Relaxed structures from a DFT study of these cases:
- bis(diethylamino)silane adsorbed on a full inhibitor layer of butanethiol (bound by BuSH → C4H9* + S* + ½ H2; 2.7 per nm²) on bare W(110)
- the reaction SiH2(NEt2)2 → SiH(NEt2)2* + H* (SiH2(NEt2)2 = bis(diethylamino)silane) at a full inhibitor layer of butanethiol (bound by BuSH → C4H9* + S* + ½ H2; 2.7 per nm²) on bare W(110)
- the reaction [S]* + SiH2(NEt2)2 → NEt2* + [S]SiH2(NEt2) (SiH2(NEt2)2 = bis(diethylamino)silane) at a full inhibitor layer of butanethiol (bound by BuSH → C4H9* + S* + ½ H2; 2.7 per nm²) on bare W(110)
- bis(diethylamino)silane adsorbed on a full inhibitor layer of butanethiol (bound by BuSH → C4H9* + S* + ½ H2; 2.7 per nm²), less one molecule per cell, on bare W(110)
- the reaction SiH2(NEt2)2 → SiH(NEt2)2* + H* (SiH2(NEt2)2 = bis(diethylamino)silane) at a full inhibitor layer of butanethiol (bound by BuSH → C4H9* + S* + ½ H2; 2.7 per nm²), less one molecule per cell, on bare W(110)

They can include metastable forms and reference structures, such as a clean host or a free molecule. Learned potentials proposed many of the starting structures, and made any amorphous part.

A slab (C16H36S4W84), relaxed in r2SCAN+rVV10 with the first 42 atoms held:
140
Lattice="12.9382 0 0 -5.9863 11.47 0 0 0 25" pbc="T T F"
W 3.862 0.273 6
W 11.586 0.819 6
W 6.373 1.365 6
W 1.159 1.912 6
W 8.883 2.458 6
W 3.669 3.004 6
W -1.545 3.55 6
W 6.179 4.096 6
W 0.965 4.643 6
W 8.69 5.189 6
W 3.476 5.735 6
W -1.738 6.281 6
W 5.986 6.827 6
W 0.772 7.374 6
W 8.497 7.92 6
W 3.283 8.466 6
W -1.931 9.012 6
W 5.793 9.558 6
W 0.579 10.104 6
W -4.635 10.651 6
W 3.09 11.197 6
W 0 0 8.235
W 7.724 0.546 8.235
W 2.51 1.092 8.235
W 10.235 1.639 8.235
W 5.021 2.185 8.235
W -0.193 2.731 8.235
W 7.531 3.277 8.235
W 2.317 3.823 8.235
W 10.042 4.37 8.235
W 4.828 4.916 8.235
W -0.386 5.462 8.235
W 7.338 6.008 8.235
W 2.124 6.554 8.235
W -3.09 7.101 8.235
W 4.635 7.647 8.235
W -0.579 8.193 8.235
W 7.145 8.739 8.235
W 1.931 9.285 8.235
W -3.283 9.832 8.235
W 4.441 10.378 8.235
W -0.772 10.924 8.235
W -1.543 3.541 10.413
W 0.579 10.11 10.444
W 3.876 0.268 10.458
W 11.587 0.819 10.475
W 6.368 1.36 10.465
W 1.16 1.905 10.472
W 8.883 2.453 10.474
W 3.666 2.982 10.491
W 6.181 4.106 10.488
W 0.975 4.637 10.462
W 8.701 5.198 10.469
W 3.471 5.749 10.493
W -1.742 6.283 10.491
W 5.971 6.843 10.482
W 0.775 7.366 10.481
W 8.474 7.92 10.483
W 3.272 8.471 10.464
W -1.933 9.001 10.469
W 5.792 9.555 10.498
W -4.633 10.659 10.489
W 3.092 11.201 10.472
W 7.781 0.51 12.637
W -0.213 2.747 12.612
W 7.54 3.23 12.621
W 10.041 4.333 12.604
W 4.766 4.85 12.635
W -0.429 5.45 12.64
W 1.923 9.244 12.605
W -3.323 9.819 12.643
W -0.795 10.918 12.626
W 2.594 1.102 12.683
W 10.265 1.633 12.696
W 5.086 2.183 12.734
W 2.329 3.863 12.653
W 7.335 6.059 12.69
W 2.094 6.558 12.712
W -3.12 7.129 12.705
W 4.626 7.699 12.726
W -0.593 8.261 12.653
W 7.169 8.795 12.74
W 4.456 10.415 12.653
W -5.943 11.443 12.676
C 9.458 0.394 14.407
C 4.44 0.851 14.45
S 1.354 2.402 14.391
S 8.475 4.642 14.388
S 5.601 6.182 14.408
S -1.419 6.825 14.415
C 2.712 7.921 14.441
C -4.928 10.025 14.446
H 10.521 2.374 14.542
H 5.588 2.791 14.595
H 1.625 5.941 14.566
H -3.81 10.146 14.647
H 8.355 0.266 14.658
H 2.239 8.933 14.651
H 3.932 10.893 14.748
H -1.121 11.296 14.683
H 3.392 0.77 14.811
H 3.744 8.045 14.834
H -5.332 11.019 14.771
H 6.89 8.171 14.851
C 10.011 1.563 15.203
C 5.185 1.909 15.246
C 1.959 6.856 15.214
C 7.477 8.95 15.398
H 0.989 7.255 15.522
H 6.122 1.487 15.621
H 9.183 2.147 15.615
H 11.911 0.77 15.766
H 8.319 8.383 15.807
H 3.581 3.17 15.898
H 3.573 5.69 16.026
H 5.691 9.937 16.013
H -1.007 3.254 16.193
C 11.069 1.27 16.253
C 4.403 2.609 16.351
H 1.427 4.429 16.429
C 2.676 6.198 16.387
H 5.766 4.285 16.532
C 6.561 9.476 16.492
C 11.541 2.549 16.932
H 5.575 7.596 16.927
H 10.659 0.567 16.988
H 3.949 1.846 16.994
H 7.078 10.276 17.036
C 1.761 5.218 17.108
H 3.009 6.988 17.07
C 5.296 3.531 17.168
H 10.719 3.04 17.459
H 0.87 5.721 17.494
C 6.113 8.386 17.455
H -0.602 2.347 17.651
H 6.093 2.97 17.663
H 4.726 4.053 17.939
H 2.271 4.742 17.947
H 6.971 7.924 17.951
H 5.456 8.789 18.228

A slab (C24H58N2S4SiW84), relaxed in r2SCAN+rVV10 with the first 42 atoms held:
173
Lattice="12.9382 0 0 -5.9863 11.47 0 0 0 27.5" pbc="T T F"
W 3.862 0.273 6
W 11.586 0.819 6
W 6.373 1.365 6
W 1.159 1.912 6
W 8.883 2.458 6
W 3.669 3.004 6
W -1.545 3.55 6
W 6.179 4.096 6
W 0.965 4.643 6
W 8.69 5.189 6
W 3.476 5.735 6
W -1.738 6.281 6
W 5.986 6.827 6
W 0.772 7.374 6
W 8.497 7.92 6
W 3.283 8.466 6
W -1.931 9.012 6
W 5.793 9.558 6
W 0.579 10.104 6
W -4.635 10.651 6
W 3.09 11.197 6
W 0 0 8.235
W 7.724 0.546 8.235
W 2.51 1.092 8.235
W 10.235 1.639 8.235
W 5.021 2.185 8.235
W -0.193 2.731 8.235
W 7.531 3.277 8.235
W 2.317 3.823 8.235
W 10.042 4.37 8.235
W 4.828 4.916 8.235
W -0.386 5.462 8.235
W 7.338 6.008 8.235
W 2.124 6.554 8.235
W -3.09 7.101 8.235
W 4.635 7.647 8.235
W -0.579 8.193 8.235
W 7.145 8.739 8.235
W 1.931 9.285 8.235
W -3.283 9.832 8.235
W 4.441 10.378 8.235
W -0.772 10.924 8.235
W 6.376 1.358 10.447
W -1.551 3.565 10.421
W 3.889 0.256 10.46
W 11.578 0.824 10.476
W 1.174 1.921 10.474
W 8.896 2.466 10.479
W 3.673 3.023 10.482
W 6.191 4.1 10.482
W 0.993 4.64 10.465
W 8.702 5.189 10.487
W 3.476 5.719 10.486
W -1.736 6.292 10.476
W 5.972 6.82 10.48
W 0.759 7.375 10.483
W 8.473 7.933 10.465
W 3.259 8.462 10.454
W -1.94 9.019 10.474
W 5.785 9.562 10.473
W 0.573 10.08 10.489
W -4.643 10.665 10.485
W 3.092 11.191 10.473
W 7.791 0.521 12.608
W 2.586 1.112 12.569
W -0.265 2.788 12.569
W 7.519 3.227 12.627
W -0.347 5.439 12.61
W -3.093 7.198 12.613
W 7.161 8.742 12.627
W 4.406 10.371 12.646
W -0.765 10.959 12.637
W 0.019 0.006 12.706
W 10.256 1.654 12.69
W 5.063 2.15 12.706
W 10.05 4.401 12.721
W 4.776 4.792 12.703
W 7.377 6.008 12.732
W 2.177 6.52 12.666
W 4.625 7.689 12.656
W 1.867 9.251 12.666
W -3.294 9.834 12.75
W -0.555 8.201 12.786
W 2.265 3.763 12.87
S 1.009 1.745 14.267
C 9.45 0.342 14.364
S -1.772 6.274 14.364
S 6.211 7.305 14.382
C -4.965 10.039 14.38
S 8.313 4.517 14.457
H 4.828 4.622 14.53
H 2.199 6.618 14.511
H 8.366 0.201 14.648
H 3.912 10.802 14.649
C 5.114 1.02 14.667
H 10.677 2.192 14.658
H 7.37 9.185 14.749
H -2.744 9.806 14.732
H -5.616 10.907 14.681
H -0.583 11.392 14.671
Si 3.459 5.611 14.779
C 0.5 8.637 14.764
H 1.462 9.25 14.789
H 7.097 1.782 15.027
H 0.836 7.639 15.047
H 0.647 5.466 15.136
H 4.134 1.002 15.157
C 10.071 1.417 15.251
N 2.33 4.249 15.285
C -3.72 10.1 15.257
C 6.15 1.716 15.572
H -3.544 11.132 15.566
H 9.279 2.03 15.692
H 5.858 2.764 15.703
H 0.298 3.869 15.711
H 11.768 0.248 15.828
H 3.855 2.923 15.828
C 1.011 4.692 15.808
H -0.724 10.101 15.896
H -1.209 8.425 15.995
C -0.334 9.083 15.972
H 2.977 8.058 16.091
N 4.103 6.32 16.25
H -3.999 8.161 16.155
C 11.019 0.88 16.317
C 2.983 3.366 16.302
H 4.678 8.353 16.363
C -3.835 9.194 16.484
H 2.288 1.3 16.554
H 5.296 4.649 16.625
H 7.113 6.2 16.566
C 3.841 7.696 16.656
H 6.76 0.07 16.821
H 11.564 1.714 16.77
C 6.431 1.106 16.945
H 7.002 9.572 16.931
H 3.728 10.733 16.938
C 2.162 2.278 17.008
H 1.095 2.485 17.027
H -2.889 9.211 17.028
H 3.342 4.028 17.089
C 5.074 5.609 17.094
C 1.002 5.236 17.228
H 1.75 6.017 17.344
H 0.906 7.943 17.286
C 0.42 8.919 17.289
H 1.232 9.653 17.345
C 10.282 0.084 17.385
H 7.283 1.647 17.375
H 0.017 5.666 17.425
C 6.413 6.286 17.395
C -4.956 9.656 17.409
H 4.402 0.615 17.55
H 6.304 7.343 17.636
H -4.815 10.701 17.701
H 9.577 0.715 17.932
C 5.264 1.176 17.917
H 2.501 2.207 18.044
H 1.19 4.475 17.987
H 4.948 2.213 18.06
H 4.595 5.374 18.057
H 4.992 11.119 18.105
C 3.589 7.878 18.152
H 6.859 5.791 18.262
H 7.958 9.053 18.318
H 3.32 8.916 18.353
H 2.777 7.248 18.517
H -1.208 8.216 18.529
C -0.472 9.025 18.519
H -1.018 9.969 18.54
H 4.476 7.651 18.745
H 5.534 0.772 18.895
H 0.109 8.955 19.441

A slab (C20H49N2S3SiW84), relaxed in r2SCAN+rVV10 with the first 42 atoms held:
159
Lattice="12.9382 0 0 -5.9863 11.47 0 0 0 25" pbc="T T F"
W 3.862 0.273 6
W 11.586 0.819 6
W 6.373 1.365 6
W 1.159 1.912 6
W 8.883 2.458 6
W 3.669 3.004 6
W -1.545 3.55 6
W 6.179 4.096 6
W 0.965 4.643 6
W 8.69 5.189 6
W 3.476 5.735 6
W -1.738 6.281 6
W 5.986 6.827 6
W 0.772 7.374 6
W 8.497 7.92 6
W 3.283 8.466 6
W -1.931 9.012 6
W 5.793 9.558 6
W 0.579 10.104 6
W -4.635 10.651 6
W 3.09 11.197 6
W 0 0 8.235
W 7.724 0.546 8.235
W 2.51 1.092 8.235
W 10.235 1.639 8.235
W 5.021 2.185 8.235
W -0.193 2.731 8.235
W 7.531 3.277 8.235
W 2.317 3.823 8.235
W 10.042 4.37 8.235
W 4.828 4.916 8.235
W -0.386 5.462 8.235
W 7.338 6.008 8.235
W 2.124 6.554 8.235
W -3.09 7.101 8.235
W 4.635 7.647 8.235
W -0.579 8.193 8.235
W 7.145 8.739 8.235
W 1.931 9.285 8.235
W -3.283 9.832 8.235
W 4.441 10.378 8.235
W -0.772 10.924 8.235
W -1.543 3.544 10.398
W 5.953 6.818 10.448
W 0.582 10.12 10.442
W 3.886 0.268 10.457
W 11.596 0.817 10.475
W 6.386 1.391 10.49
W 1.168 1.898 10.463
W 8.885 2.454 10.473
W 3.677 3.012 10.502
W 6.177 4.088 10.5
W 0.974 4.633 10.471
W 8.671 5.196 10.476
W 3.459 5.735 10.478
W -1.747 6.284 10.49
W 0.772 7.372 10.486
W 8.486 7.922 10.478
W 3.28 8.463 10.471
W -1.952 8.999 10.486
W 5.803 9.565 10.469
W -4.627 10.656 10.5
W 3.096 11.201 10.478
W 7.775 0.494 12.638
W 2.599 1.099 12.616
W -0.255 2.781 12.584
W 10.077 4.282 12.574
W 7.26 6.054 12.649
W -0.559 8.261 12.637
W 7.109 8.696 12.613
W 1.925 9.229 12.633
W 4.481 10.426 12.638
W -0.743 10.909 12.588
W 0.057 0.027 12.737
W 10.25 1.636 12.695
W 2.298 3.811 12.651
W 4.808 4.89 12.734
W -0.436 5.462 12.658
W 2.124 6.539 12.702
W -3.121 7.063 12.732
W 4.622 7.698 12.654
W -3.316 9.822 12.734
W 5.025 2.134 12.757
W 7.554 3.305 12.756
S 1.088 1.879 14.335
S 8.848 5.354 14.314
C 9.488 0.329 14.391
S -1.301 6.908 14.429
C 2.831 7.865 14.403
C -5.042 9.903 14.371
H 4.561 4.766 14.539
H 7.439 3.001 14.551
H 1.632 5.96 14.558
H 2.427 8.91 14.628
H 8.409 0.143 14.66
H 10.6 2.247 14.682
H 7.241 9.037 14.695
H -2.809 9.826 14.745
H 3.988 10.815 14.683
H 7.25 10.784 14.679
Si 5.991 3.884 14.773
H 3.888 7.911 14.775
H -0.92 10.992 14.967
N 5.188 2.3 15.194
C 2.002 6.871 15.19
H 6.954 1.207 15.311
C 10.056 1.436 15.277
C -3.814 9.92 15.283
H 3.334 3.232 15.435
H 1.053 7.342 15.453
H 3.315 1.512 15.697
H 9.233 2.002 15.725
H 5.536 6.475 15.653
H 11.858 0.432 15.828
H -3.883 7.845 15.79
H -3.738 10.904 15.76
C 6.016 1.267 15.861
C 3.89 2.417 15.902
C -0.596 11.365 15.95
H 3.518 5.664 16.127
N 6.433 4.705 16.244
H 7.164 6.688 16.226
C 11.052 0.977 16.331
C -3.836 8.8 16.322
H 0.135 10.65 16.333
H 1.353 4.45 16.427
C 6.233 6.137 16.423
C 2.617 6.213 16.411
H -0.848 2.872 16.455
H -1.468 11.345 16.603
H -1.706 8.737 16.704
H 9.31 4.667 16.829
H 6.253 1.591 16.878
H 8.172 8.893 16.895
H 10.553 0.262 16.996
H 7.487 3.059 16.958
C 11.623 2.144 17.124
C 1.614 5.286 17.085
H 2.928 7.005 17.101
C 7.255 4.074 17.279
H 0.687 5.817 17.317
C -2.642 8.81 17.262
C 3.961 2.649 17.406
H 4.487 3.575 17.643
C 8.578 4.759 17.629
H 10.839 2.66 17.682
H -0.557 1.809 17.835
H 2.94 2.725 17.784
H 8.453 5.821 17.842
C 5.712 6.519 17.805
H 5.45 7.58 17.817
H 4.444 1.829 17.939
H -2.685 7.96 17.946
H -2.615 9.722 17.863
H 2.011 4.875 18.013
H 4.821 5.947 18.067
H 6.665 3.973 18.202
H 8.987 4.29 18.528
H 6.456 6.355 18.586

A slab (C20H49N2S3SiW84), relaxed in r2SCAN+rVV10 with the first 42 atoms held:
159
Lattice="12.9382 0 0 -5.9863 11.47 0 0 0 25" pbc="T T F"
W 3.862 0.273 6
W 11.586 0.819 6
W 6.373 1.365 6
W 1.159 1.912 6
W 8.883 2.458 6
W 3.669 3.004 6
W -1.545 3.55 6
W 6.179 4.096 6
W 0.965 4.643 6
W 8.69 5.189 6
W 3.476 5.735 6
W -1.738 6.281 6
W 5.986 6.827 6
W 0.772 7.374 6
W 8.497 7.92 6
W 3.283 8.466 6
W -1.931 9.012 6
W 5.793 9.558 6
W 0.579 10.104 6
W -4.635 10.651 6
W 3.09 11.197 6
W 0 0 8.235
W 7.724 0.546 8.235
W 2.51 1.092 8.235
W 10.235 1.639 8.235
W 5.021 2.185 8.235
W -0.193 2.731 8.235
W 7.531 3.277 8.235
W 2.317 3.823 8.235
W 10.042 4.37 8.235
W 4.828 4.916 8.235
W -0.386 5.462 8.235
W 7.338 6.008 8.235
W 2.124 6.554 8.235
W -3.09 7.101 8.235
W 4.635 7.647 8.235
W -0.579 8.193 8.235
W 7.145 8.739 8.235
W 1.931 9.285 8.235
W -3.283 9.832 8.235
W 4.441 10.378 8.235
W -0.772 10.924 8.235
W 6.397 1.363 10.446
W -1.553 3.559 10.397
W 5.965 6.835 10.428
W 3.876 0.272 10.501
W 11.596 0.821 10.48
W 1.16 1.89 10.481
W 8.889 2.46 10.47
W 3.647 2.984 10.493
W 6.18 4.099 10.484
W 0.972 4.628 10.465
W 8.681 5.204 10.475
W 3.467 5.726 10.481
W -1.747 6.285 10.497
W 0.773 7.363 10.483
W 8.488 7.924 10.479
W 3.276 8.466 10.467
W -1.95 9.005 10.505
W 5.803 9.572 10.467
W 0.573 10.112 10.452
W -4.612 10.674 10.54
W 3.1 11.198 10.473
W 7.8 0.488 12.614
W -0.254 2.791 12.575
W 2.314 3.823 12.641
W 10.06 4.306 12.598
W 4.786 4.927 12.612
W 7.264 6.053 12.638
W 7.094 8.706 12.607
W 1.927 9.209 12.637
W 4.48 10.434 12.627
W -0.697 10.9 12.632
W 10.245 1.648 12.685
W 5.128 2.193 12.7
W 7.534 3.312 12.681
W -0.398 5.467 12.667
W 2.123 6.538 12.671
W -3.125 7.06 12.735
W 4.613 7.69 12.656
W -0.571 8.236 12.654
W -3.297 9.79 12.742
W 0.073 0.041 12.756
W 2.717 1.054 12.844
H 6.335 2.664 14.019
C 9.446 0.362 14.375
S 0.99 1.942 14.361
S 8.549 4.936 14.367
S -1.354 6.857 14.443
C 2.838 7.837 14.39
C 7.749 9.852 14.398
H 8.357 0.197 14.636
H 10.595 2.263 14.649
H 3.956 7.921 14.633
H 2.511 8.917 14.586
H 6.968 9.053 14.621
H 3.105 0.571 14.66
H 7.192 10.77 14.742
H 3.942 10.852 14.682
H 4.843 4.24 14.804
H -3.086 9.32 14.873
Si 4.408 1.518 14.973
C 10.003 1.482 15.246
H 2.238 5.963 15.339
C -4.049 9.604 15.382
H 9.175 2.081 15.637
C 2.218 7.042 15.554
H 1.162 7.306 15.619
H 8.36 7.558 15.734
H -1.622 10.04 15.695
N 5.396 0.348 15.844
H 0.804 9.517 15.785
H 11.767 0.472 15.921
C 4.497 4.164 15.856
H -3.821 10.514 15.939
H 6.805 1.877 15.965
H 3.665 4.865 15.959
N 4.019 2.811 16.086
C -4.389 8.455 16.334
H 7.407 0.304 16.429
C 10.943 1.046 16.36
C -0.977 10.534 16.415
C 6.54 0.969 16.515
H -0.904 2.912 16.482
H 5.949 5.625 16.486
H 6.527 3.964 16.596
C 5.655 4.603 16.743
C 0.195 9.608 16.687
H 2.104 0.884 16.78
H 3.967 7.022 16.813
H 7.6 8.708 16.823
H 2.155 3.373 16.86
C 2.914 7.318 16.886
H -2.383 7.884 16.908
H -0.184 8.617 16.94
H 10.399 0.363 17.023
C 11.485 2.235 17.141
H 2.911 8.401 17.058
C 3.039 2.791 17.169
H -1.556 10.655 17.343
C -3.324 8.171 17.379
H 0.824 9.946 17.513
C 2.585 1.415 17.604
H 10.673 2.803 17.601
H 5.38 4.579 17.801
H -0.775 1.914 17.933
H 2.254 5.521 17.901
H 3.414 0.814 17.978
C 6.324 1.307 17.986
H 3.46 3.312 18.042
H -3.633 7.349 18.027
H -3.139 9.045 18.009
H 5.517 2.03 18.103
C 2.246 6.603 18.05
H 1.203 6.912 18.15
H 1.848 1.512 18.403
H 7.236 1.74 18.407
H 6.08 0.418 18.571
H 2.752 6.815 18.994

A slab (C20H49N2S3SiW84), relaxed in r2SCAN+rVV10 with the first 42 atoms held:
159
Lattice="12.9382 0 0 -5.9863 11.47 0 0 0 25" pbc="T T F"
W 3.862 0.273 6
W 11.586 0.819 6
W 6.373 1.365 6
W 1.159 1.912 6
W 8.883 2.458 6
W 3.669 3.004 6
W -1.545 3.55 6
W 6.179 4.096 6
W 0.965 4.643 6
W 8.69 5.189 6
W 3.476 5.735 6
W -1.738 6.281 6
W 5.986 6.827 6
W 0.772 7.374 6
W 8.497 7.92 6
W 3.283 8.466 6
W -1.931 9.012 6
W 5.793 9.558 6
W 0.579 10.104 6
W -4.635 10.651 6
W 3.09 11.197 6
W 0 0 8.235
W 7.724 0.546 8.235
W 2.51 1.092 8.235
W 10.235 1.639 8.235
W 5.021 2.185 8.235
W -0.193 2.731 8.235
W 7.531 3.277 8.235
W 2.317 3.823 8.235
W 10.042 4.37 8.235
W 4.828 4.916 8.235
W -0.386 5.462 8.235
W 7.338 6.008 8.235
W 2.124 6.554 8.235
W -3.09 7.101 8.235
W 4.635 7.647 8.235
W -0.579 8.193 8.235
W 7.145 8.739 8.235
W 1.931 9.285 8.235
W -3.283 9.832 8.235
W 4.441 10.378 8.235
W -0.772 10.924 8.235
W -1.543 3.546 10.401
W 5.953 6.818 10.448
W 0.58 10.119 10.443
W 3.887 0.268 10.457
W 11.596 0.816 10.474
W 6.387 1.39 10.492
W 1.168 1.897 10.465
W 8.886 2.455 10.474
W 3.677 3.011 10.499
W 6.181 4.087 10.497
W 0.971 4.627 10.465
W 8.673 5.197 10.479
W 3.458 5.733 10.473
W -1.746 6.283 10.492
W 0.768 7.37 10.482
W 8.487 7.921 10.482
W 3.28 8.468 10.47
W -1.953 9 10.487
W 5.803 9.563 10.472
W -4.626 10.655 10.499
W 3.094 11.2 10.48
W 7.773 0.493 12.638
W 2.6 1.101 12.615
W -0.256 2.779 12.585
W 10.088 4.285 12.579
W -0.561 8.259 12.64
W 7.11 8.692 12.612
W 1.926 9.218 12.641
W 4.48 10.425 12.639
W -0.746 10.909 12.591
W 0.054 0.028 12.737
W 10.246 1.635 12.698
W 2.29 3.827 12.659
W 4.802 4.892 12.715
W -0.403 5.468 12.672
W 7.269 6.048 12.654
W 2.122 6.549 12.656
W -3.108 7.065 12.742
W 4.612 7.696 12.661
W -3.315 9.821 12.738
W 5.024 2.134 12.76
W 7.551 3.309 12.753
S 1.089 1.877 14.331
S 8.858 5.357 14.325
C 9.48 0.33 14.394
S -1.263 6.9 14.442
C 2.778 7.811 14.433
C -5.045 9.903 14.371
H 4.51 4.759 14.506
H 2.506 8.937 14.519
H 10.584 2.264 14.649
H 7.419 3.053 14.56
H 3.9 7.881 14.648
H 8.4 0.143 14.661
H 7.24 9.036 14.694
H -2.808 9.826 14.741
H 3.986 10.823 14.696
H 7.245 10.783 14.679
Si 5.962 3.915 14.76
H -0.938 11.049 15.014
N 5.182 2.319 15.183
H 1.637 5.299 15.158
H 6.964 1.256 15.303
C 10.039 1.456 15.257
C -3.815 9.922 15.28
H 3.309 3.212 15.411
H 5.435 6.491 15.568
H 3.329 1.498 15.705
H 9.212 2.029 15.685
H 1.097 7.662 15.735
C 2.132 7.305 15.752
H -3.9 7.846 15.791
H -3.735 10.905 15.755
H 11.849 0.487 15.856
C 6.035 1.316 15.867
C 3.883 2.42 15.892
C 2.11 5.807 16.013
C -0.562 11.409 15.985
H 3.13 5.415 16.067
N 6.37 4.764 16.221
C 11.034 1.043 16.33
C -3.836 8.802 16.32
H 0.19 10.692 16.321
H -0.86 2.938 16.385
C 6.034 6.167 16.422
H 6.944 6.782 16.387
H 2.623 7.802 16.602
H -1.702 8.732 16.682
H -1.399 11.379 16.682
H 7.687 3.271 16.821
H 6.286 1.674 16.871
H 8.178 8.906 16.902
H 10.536 0.352 17.02
H 9.051 5.355 16.968
C 11.585 2.25 17.076
C 7.237 4.174 17.243
H 0.309 5.86 17.205
C -2.633 8.806 17.248
C 1.331 5.479 17.278
C 3.951 2.685 17.39
H 1.272 4.402 17.441
H 10.783 2.8 17.576
H 4.481 3.611 17.609
H 4.323 5.927 17.744
C 5.279 6.452 17.716
H -0.625 1.954 17.833
H 2.93 2.781 17.765
C 8.369 5.057 17.764
H 5.078 7.524 17.797
H -2.597 9.718 17.849
H 4.425 1.874 17.944
H -2.672 7.956 17.932
H 6.638 3.841 18.106
H 1.795 5.93 18.161
H 8.001 5.959 18.254
H 8.937 4.493 18.507
H 5.847 6.156 18.6

A slab (C20H49N2S3SiW84), relaxed in r2SCAN+rVV10 with the first 42 atoms held:
159
Lattice="12.9382 0 0 -5.9863 11.47 0 0 0 25" pbc="T T F"
W 3.862 0.273 6
W 11.586 0.819 6
W 6.373 1.365 6
W 1.159 1.912 6
W 8.883 2.458 6
W 3.669 3.004 6
W -1.545 3.55 6
W 6.179 4.096 6
W 0.965 4.643 6
W 8.69 5.189 6
W 3.476 5.735 6
W -1.738 6.281 6
W 5.986 6.827 6
W 0.772 7.374 6
W 8.497 7.92 6
W 3.283 8.466 6
W -1.931 9.012 6
W 5.793 9.558 6
W 0.579 10.104 6
W -4.635 10.651 6
W 3.09 11.197 6
W 0 0 8.235
W 7.724 0.546 8.235
W 2.51 1.092 8.235
W 10.235 1.639 8.235
W 5.021 2.185 8.235
W -0.193 2.731 8.235
W 7.531 3.277 8.235
W 2.317 3.823 8.235
W 10.042 4.37 8.235
W 4.828 4.916 8.235
W -0.386 5.462 8.235
W 7.338 6.008 8.235
W 2.124 6.554 8.235
W -3.09 7.101 8.235
W 4.635 7.647 8.235
W -0.579 8.193 8.235
W 7.145 8.739 8.235
W 1.931 9.285 8.235
W -3.283 9.832 8.235
W 4.441 10.378 8.235
W -0.772 10.924 8.235
W -1.543 3.545 10.399
W 0.583 10.121 10.441
W 3.888 0.269 10.459
W 11.599 0.816 10.474
W 6.385 1.392 10.489
W 1.167 1.897 10.462
W 8.889 2.45 10.467
W 3.674 3.013 10.501
W 6.172 4.089 10.501
W 0.972 4.635 10.471
W 8.669 5.194 10.477
W 3.45 5.741 10.471
W -1.748 6.284 10.491
W 5.952 6.82 10.452
W 0.772 7.372 10.489
W 8.485 7.92 10.481
W 3.281 8.464 10.469
W -1.951 8.998 10.487
W 5.806 9.566 10.47
W -4.626 10.656 10.502
W 3.1 11.201 10.477
W 7.781 0.498 12.637
W 2.602 1.102 12.616
W -0.247 2.782 12.584
W 10.07 4.281 12.577
W 4.632 7.7 12.646
W -0.554 8.263 12.634
W 7.113 8.699 12.614
W 1.936 9.23 12.63
W 4.485 10.431 12.639
W -0.742 10.911 12.588
W 0.061 0.03 12.739
W 10.252 1.636 12.697
W 7.548 3.3 12.733
W 2.306 3.797 12.656
W 4.836 4.876 12.749
W -0.44 5.457 12.659
W 7.257 6.049 12.662
W 2.11 6.556 12.727
W -3.119 7.064 12.735
W -3.312 9.818 12.741
W 5.027 2.14 12.78
H 3.196 5.069 13.771
S 1.084 1.871 14.339
S 8.843 5.356 14.32
C 9.492 0.335 14.396
S -1.306 6.915 14.426
C 2.825 7.899 14.414
C -5.035 9.906 14.372
H 7.372 3.063 14.534
H 1.429 6.148 14.596
H 2.457 8.966 14.606
H 8.413 0.15 14.665
H 10.614 2.251 14.664
H 7.248 9.041 14.696
H -2.801 9.824 14.744
H 3.997 10.825 14.69
H 7.258 10.789 14.679
Si 5.929 3.93 14.79
H 3.877 7.921 14.795
H -0.895 10.992 14.965
N 5.195 2.286 15.193
C 1.959 6.957 15.232
H 6.978 1.229 15.309
C 10.062 1.448 15.269
C -3.807 9.922 15.283
H 3.341 3.205 15.444
H 1.076 7.505 15.574
H 3.323 1.477 15.676
H 9.242 2.026 15.706
H 5.537 6.479 15.735
H 11.86 0.444 15.838
H -3.888 7.848 15.796
H -3.727 10.906 15.757
C 6.04 1.269 15.86
C 3.894 2.381 15.898
C -0.552 11.357 15.946
H 3.475 5.646 16.004
C 11.056 1.001 16.33
H 1.312 4.457 16.329
N 6.42 4.692 16.282
C -3.833 8.805 16.324
H 0.193 10.645 16.307
H -0.829 2.887 16.428
C 2.603 6.197 16.371
H 7.137 6.674 16.398
C 6.201 6.111 16.522
H -1.412 11.32 16.614
H -1.704 8.73 16.703
H 6.273 1.596 16.877
H 7.576 3.068 16.874
H 9.231 4.895 16.885
H 8.176 8.906 16.899
H 10.552 0.299 17.006
C 1.606 5.25 17.024
C 11.63 2.177 17.106
H 2.971 6.928 17.098
C 7.265 4.031 17.28
H 0.696 5.78 17.317
C -2.638 8.812 17.263
C 3.957 2.586 17.406
H 10.845 2.711 17.646
H 4.477 3.51 17.661
C 8.53 4.774 17.71
H -0.561 1.849 17.83
H 2.934 2.65 17.78
H 4.442 1.759 17.929
H 2.026 4.78 17.914
C 5.612 6.417 17.896
H -2.603 9.729 17.857
H 5.363 7.479 17.966
H -2.686 7.967 17.952
H 4.702 5.842 18.074
H 8.318 5.764 18.116
H 6.676 3.806 18.184
H 9.02 4.198 18.498
H 6.31 6.189 18.703
